Relaxed structures: R-3m RbLaSe2(0001) on F-43m GaAs(111)B

6 cells of RbLaSe2(0001) on 8 of GaAs(111)B, with [1-100] along [10-1]; the film is strained by +3.8% and +3.8% in the plane and −3.1% along its normal. The learned potential PET-MAD placed the film on the substrate, for up to three pairs of terminations. DFT then relaxed up to 6 Å on each side of the interface, with the rest of the substrate held and the rest of the film rigid, and the same atoms of each slab alone.

The interface (56 As, 56 Ga, 18 La, 18 Rb and 36 Se atoms), relaxed in r2SCAN+rVV10:
184
Lattice="7.9899 0 0 0 13.8389 0 0 0 60.48" pbc="T T F"
Ga 3.992 2.481 7.914
Ga 2.153 5.671 7.91
Ga 5.836 5.673 7.915
Ga 7.987 9.4 7.914
Ga 1.841 12.592 7.915
Ga 6.148 12.59 7.91
As 7.987 0.291 7.998
As 1.741 3.31 7.995
As 6.244 3.308 7.997
As 3.992 7.21 7.998
As 2.249 10.227 7.997
As 5.736 10.229 7.995
As 0 6.915 8.058
As 3.995 13.834 8.058
Ga 0.002 0.004 10.479
Ga 1.993 3.455 10.476
Ga 5.999 3.454 10.479
Ga 3.997 6.924 10.479
Ga 2.004 10.374 10.479
Ga 5.988 10.374 10.476
Ga 3.998 -0.001 10.554
Ga 0.003 6.918 10.554
As 1.993 1.155 11.344
As 6.001 1.155 11.345
As 0.002 4.604 11.344
As 3.996 4.611 11.333
As 2.006 8.074 11.345
As 5.988 8.075 11.344
As 0.001 11.53 11.333
As 3.997 11.524 11.344
Ga 1.998 1.153 13.78
Ga 5.992 1.153 13.78
Ga 0 4.613 13.78
Ga 3.995 4.613 13.78
Ga 1.998 8.073 13.78
Ga 5.992 8.073 13.78
Ga 0 11.532 13.78
Ga 3.995 11.532 13.78
As 0 2.307 14.596
As 3.995 2.307 14.596
As 1.998 5.766 14.596
As 5.992 5.766 14.596
As 0 9.226 14.596
As 3.995 9.226 14.596
As 1.998 12.686 14.596
As 5.992 12.686 14.596
Ga 0 2.307 17.042
Ga 3.995 2.307 17.042
Ga 1.998 5.766 17.042
Ga 5.992 5.766 17.042
Ga 0 9.226 17.042
Ga 3.995 9.226 17.042
Ga 1.998 12.686 17.042
Ga 5.992 12.686 17.042
As 0 0 17.858
As 3.995 0 17.858
As 1.998 3.46 17.858
As 5.992 3.46 17.858
As 0 6.919 17.858
As 3.995 6.919 17.858
As 1.998 10.379 17.858
As 5.992 10.379 17.858
Ga 0 0 20.304
Ga 3.995 0 20.304
Ga 1.998 3.46 20.304
Ga 5.992 3.46 20.304
Ga 0 6.919 20.304
Ga 3.995 6.919 20.304
Ga 1.998 10.379 20.304
Ga 5.992 10.379 20.304
As 1.998 1.153 21.12
As 5.992 1.153 21.12
As 0 4.613 21.12
As 3.995 4.613 21.12
As 1.998 8.073 21.12
As 5.992 8.073 21.12
As 0 11.532 21.12
As 3.995 11.532 21.12
Ga 1.998 1.153 23.566
Ga 5.992 1.153 23.566
Ga 0 4.613 23.566
Ga 3.995 4.613 23.566
Ga 1.998 8.073 23.566
Ga 5.992 8.073 23.566
Ga 0 11.532 23.566
Ga 3.995 11.532 23.566
As 2.001 12.688 24.157
As 1.995 5.77 24.32
As 7.985 2.296 24.35
As 5.991 5.765 24.364
As 3.98 9.246 24.411
As 5.979 12.697 24.423
As 3.996 2.318 24.511
As 0.005 9.217 24.51
Ga 1.956 12.659 26.482
Ga 2.03 5.886 26.735
Ga 7.98 2.306 26.777
Ga 5.935 5.847 26.805
Ga 4.047 9.26 26.876
Ga 5.924 12.531 26.884
Ga 3.955 2.314 27.065
Ga 7.895 9.351 27.077
As 0.059 13.791 27.543
As 1.854 3.588 27.664
As 3.775 13.77 27.722
As 6.125 3.546 27.79
As 0 6.84 27.761
As 3.963 6.954 27.754
As 1.957 10.597 27.767
As 5.909 10.392 28.006
Ga 0.131 4.701 29.274
Ga 1.765 12.903 29.266
Rb 3.865 4.52 30.115
Rb 6.037 13.544 30.147
Rb 3.544 9.085 30.278
Se 1.187 13.455 31.671
Se 0.672 4.477 31.784
Se 4.843 2.061 32.243
Se 0.786 9.025 32.286
Se 4.791 6.753 32.35
Se 4.823 11.356 32.39
La 2.135 2.071 33.442
La 6.084 4.422 33.664
La 2.1 6.78 33.688
La 6.171 9.027 33.726
La 2.124 11.264 33.676
La 5.954 13.631 33.874
Se 7.544 2.09 35.105
Se 3.358 4.325 35.1
Se 3.341 13.708 35.225
Se 7.46 6.646 35.258
Se 3.442 9.01 35.28
Se 7.477 11.409 35.27
Rb 4.766 2.104 37.487
Rb 0.771 4.411 37.487
Rb 4.766 6.717 37.487
Rb 0.771 9.024 37.487
Rb 4.766 11.33 37.487
Rb 0.771 13.637 37.487
Se 2.103 2.104 39.768
Se 6.097 4.411 39.768
Se 2.103 6.717 39.768
Se 6.097 9.024 39.768
Se 2.103 11.33 39.768
Se 6.097 13.637 39.768
La 7.431 2.104 41.308
La 3.436 4.411 41.308
La 7.431 6.718 41.308
La 3.436 9.024 41.308
La 7.431 11.33 41.308
La 3.436 13.637 41.308
Se 4.768 2.104 42.849
Se 0.773 4.41 42.849
Se 4.768 6.717 42.849
Se 0.773 9.023 42.849
Se 4.768 11.33 42.849
Se 0.773 13.636 42.849
Rb 2.103 2.104 45.13
Rb 6.098 4.411 45.13
Rb 2.103 6.717 45.13
Rb 6.098 9.024 45.13
Rb 2.103 11.33 45.13
Rb 6.098 13.637 45.13
Se 7.429 2.104 47.411
Se 3.434 4.411 47.411
Se 7.429 6.717 47.411
Se 3.434 9.024 47.411
Se 7.429 11.33 47.411
Se 3.434 13.637 47.411
La 4.8 2.103 48.906
La 4.8 6.716 48.906
La 4.8 11.329 48.906
La 0.734 4.41 48.979
La 0.734 9.023 48.979
La 0.734 13.636 48.979
Se 6.088 4.411 50.437
Se 6.088 9.024 50.437
Se 6.088 13.637 50.437
Se 2.124 2.103 50.495
Se 2.124 6.716 50.495
Se 2.124 11.329 50.495
Rb 3.47 4.406 52.419
Rb 3.47 9.019 52.419
Rb 3.47 13.632 52.419

The strained slab of R-3m RbLaSe2(0001) alone (18 La, 18 Rb and 36 Se atoms), relaxed in r2SCAN+rVV10:
72
Lattice="7.9899 0 0 0 13.8389 0 0 0 35.84" pbc="T T F"
Rb 6.101 13.741 6.753
Rb 3.262 4.42 6.893
Rb 3.258 9.243 6.894
Se 4.653 2.156 8.816
Se 0.657 4.509 8.848
Se 4.584 6.831 8.758
Se 0.656 9.15 8.85
Se 4.652 11.502 8.819
Se 0.578 13.749 8.9
La 1.942 2.194 10.347
La 5.994 4.519 10.306
La 5.993 9.139 10.307
La 1.94 11.466 10.349
La 1.943 6.829 10.38
La 5.965 13.75 10.52
Se 7.29 2.249 11.926
Se 3.327 4.512 11.864
Se 7.263 6.829 11.87
Se 3.326 9.146 11.866
Se 7.289 11.411 11.927
Se 3.277 13.749 11.932
Rb 4.629 2.215 14.174
Rb 0.634 4.522 14.174
Rb 4.629 6.828 14.174
Rb 0.634 9.135 14.174
Rb 4.629 11.441 14.174
Rb 0.634 13.748 14.174
Se 1.965 2.215 16.455
Se 5.96 4.522 16.455
Se 1.965 6.828 16.455
Se 5.96 9.135 16.455
Se 1.965 11.441 16.455
Se 5.96 13.748 16.455
La 7.294 2.216 17.995
La 3.299 4.522 17.995
La 7.294 6.829 17.995
La 3.299 9.135 17.995
La 7.294 11.441 17.995
La 3.299 13.748 17.995
Se 4.63 2.215 19.536
Se 0.635 4.521 19.536
Se 4.63 6.828 19.536
Se 0.635 9.134 19.536
Se 4.63 11.441 19.536
Se 0.635 13.747 19.536
Rb 1.965 2.215 21.817
Rb 5.96 4.522 21.817
Rb 1.965 6.828 21.817
Rb 5.96 9.135 21.817
Rb 1.965 11.441 21.817
Rb 5.96 13.748 21.817
Se 7.292 2.215 24.098
Se 3.297 4.522 24.098
Se 7.292 6.828 24.098
Se 3.297 9.135 24.098
Se 7.292 11.441 24.098
Se 3.297 13.748 24.098
La 4.662 2.214 25.593
La 4.662 6.827 25.593
La 4.662 11.44 25.593
La 0.597 4.521 25.666
La 0.597 9.134 25.666
La 0.597 13.747 25.666
Se 5.95 4.522 27.124
Se 5.95 9.135 27.124
Se 5.95 13.748 27.124
Se 1.987 2.214 27.182
Se 1.987 6.827 27.182
Se 1.987 11.44 27.182
Rb 3.333 4.517 29.106
Rb 3.333 9.13 29.106
Rb 3.333 13.743 29.106

The interface (56 As, 56 Ga, 18 La, 18 Rb and 36 Se atoms), relaxed in r2SCAN+rVV10:
184
Lattice="7.9899 0 0 0 13.8389 0 0 0 61.44" pbc="T T F"
As 5.987 5.761 6.977
As 1.992 12.681 6.977
Ga 5.987 3.704 8.535
Ga 4.208 6.794 8.543
Ga 7.767 6.79 8.545
Ga 1.992 10.624 8.535
Ga 0.213 13.713 8.543
Ga 3.772 13.71 8.545
As 5.984 1.148 9.064
As 1.989 8.068 9.064
Ga 1.994 3.463 9.419
Ga 5.989 10.382 9.419
As 1.994 1.129 9.683
As 4.017 4.624 9.687
As 7.96 4.619 9.684
As 5.988 8.049 9.683
As 0.022 11.543 9.687
As 3.965 11.538 9.684
Ga 5.992 1.155 11.781
Ga 1.997 8.075 11.781
Ga 1.997 1.166 12.105
Ga 0.011 4.606 12.105
Ga 3.985 4.607 12.108
Ga 5.992 8.085 12.105
Ga 4.006 11.526 12.105
Ga 7.98 11.526 12.108
As 0 2.307 12.839
As 3.995 2.307 12.839
As 1.998 5.766 12.839
As 5.992 5.766 12.839
As 0 9.226 12.839
As 3.995 9.226 12.839
As 1.998 12.686 12.839
As 5.992 12.686 12.839
Ga 0 2.307 15.285
Ga 3.995 2.307 15.285
Ga 1.998 5.766 15.285
Ga 5.992 5.766 15.285
Ga 0 9.226 15.285
Ga 3.995 9.226 15.285
Ga 1.998 12.686 15.285
Ga 5.992 12.686 15.285
As 0 0 16.101
As 3.995 0 16.101
As 1.998 3.46 16.101
As 5.992 3.46 16.101
As 0 6.919 16.101
As 3.995 6.919 16.101
As 1.998 10.379 16.101
As 5.992 10.379 16.101
Ga 0 0 18.547
Ga 3.995 0 18.547
Ga 1.998 3.46 18.547
Ga 5.992 3.46 18.547
Ga 0 6.919 18.547
Ga 3.995 6.919 18.547
Ga 1.998 10.379 18.547
Ga 5.992 10.379 18.547
As 1.998 1.153 19.363
As 5.992 1.153 19.363
As 0 4.613 19.363
As 3.995 4.613 19.363
As 1.998 8.073 19.363
As 5.992 8.073 19.363
As 0 11.532 19.363
As 3.995 11.532 19.363
Ga 1.998 1.153 21.809
Ga 5.992 1.153 21.809
Ga 0 4.613 21.809
Ga 3.995 4.613 21.809
Ga 1.998 8.073 21.809
Ga 5.992 8.073 21.809
Ga 0 11.532 21.809
Ga 3.995 11.532 21.809
As 0 2.307 22.625
As 3.995 2.307 22.625
As 1.998 5.766 22.625
As 5.992 5.766 22.625
As 0 9.226 22.625
As 3.995 9.226 22.625
As 1.998 12.686 22.625
As 5.992 12.686 22.625
Ga 0.003 2.28 25.072
Ga 3.994 2.309 25.084
Ga 2.003 5.779 25.075
Ga 5.987 5.782 25.076
Ga 0.002 9.227 25.089
Ga 3.99 9.216 25.074
Ga 1.977 12.694 25.072
Ga 6.018 12.698 25.071
As 3.993 6.92 25.847
As 0.004 -0.001 25.886
As 1.971 3.472 25.896
As 6.02 3.473 25.887
As 0.001 6.903 25.929
As 2.015 10.396 25.91
As 5.972 10.396 25.89
As 3.997 13.812 25.879
Ga 3.998 0.483 28.261
Ga 2.412 3.191 28.284
Ga 5.583 3.198 28.271
Ga 3.991 6.944 28.264
Ga 0.006 7.417 28.336
Ga 1.564 10.151 28.306
Ga 6.428 10.164 28.275
Ga 0.017 13.808 28.323
As 3.998 4.683 29.315
As 1.949 1.1 29.39
As 6.064 1.101 29.36
As 2.085 8.057 29.389
As 5.908 8.074 29.358
As 7.983 11.6 29.431
Rb 4.326 11.394 32.065
Rb 4.164 2.256 32.155
Rb 4.188 6.795 32.219
Se 5.558 13.721 34.239
Se 5.553 4.503 34.3
Se 5.561 9.118 34.269
Se 1.688 11.414 34.303
Se 1.648 2.202 34.369
Se 1.648 6.798 34.382
La 6.955 2.187 35.725
La 6.958 6.808 35.743
La 6.98 11.422 35.701
La 2.935 9.123 35.824
La 2.939 13.716 35.806
La 2.928 4.496 35.858
Se 0.243 4.494 37.338
Se 0.254 9.126 37.32
Se 4.32 11.423 37.336
Se 0.256 13.715 37.311
Se 4.308 2.178 37.352
Se 4.306 6.814 37.36
Rb 1.617 2.192 39.594
Rb 5.612 4.498 39.594
Rb 1.617 6.805 39.594
Rb 5.612 9.111 39.594
Rb 1.617 11.418 39.594
Rb 5.612 13.724 39.594
Se 6.943 2.192 41.875
Se 2.949 4.498 41.875
Se 6.943 6.805 41.875
Se 2.949 9.111 41.875
Se 6.943 11.418 41.875
Se 2.949 13.724 41.875
La 4.282 2.192 43.415
La 0.287 4.498 43.415
La 4.282 6.805 43.415
La 0.287 9.111 43.415
La 4.282 11.418 43.415
La 0.287 13.724 43.415
Se 1.619 2.191 44.956
Se 5.614 4.498 44.956
Se 1.619 6.804 44.956
Se 5.614 9.111 44.956
Se 1.619 11.417 44.956
Se 5.614 13.724 44.956
Rb 6.944 2.192 47.237
Rb 2.949 4.498 47.237
Rb 6.944 6.805 47.237
Rb 2.949 9.111 47.237
Rb 6.944 11.418 47.237
Rb 2.949 13.724 47.237
Se 4.28 2.192 49.518
Se 0.285 4.498 49.518
Se 4.28 6.805 49.518
Se 0.285 9.111 49.518
Se 4.28 11.418 49.518
Se 0.285 13.724 49.518
La 5.646 4.497 51.014
La 5.646 9.11 51.014
La 5.646 13.723 51.014
La 1.58 2.191 51.086
La 1.58 6.804 51.086
La 1.58 11.417 51.086
Se 6.934 2.192 52.544
Se 6.934 6.805 52.544
Se 6.934 11.418 52.544
Se 2.97 4.497 52.602
Se 2.97 9.11 52.602
Se 2.97 13.723 52.602
Rb 4.316 2.187 54.527
Rb 4.316 6.8 54.527
Rb 4.316 11.413 54.527
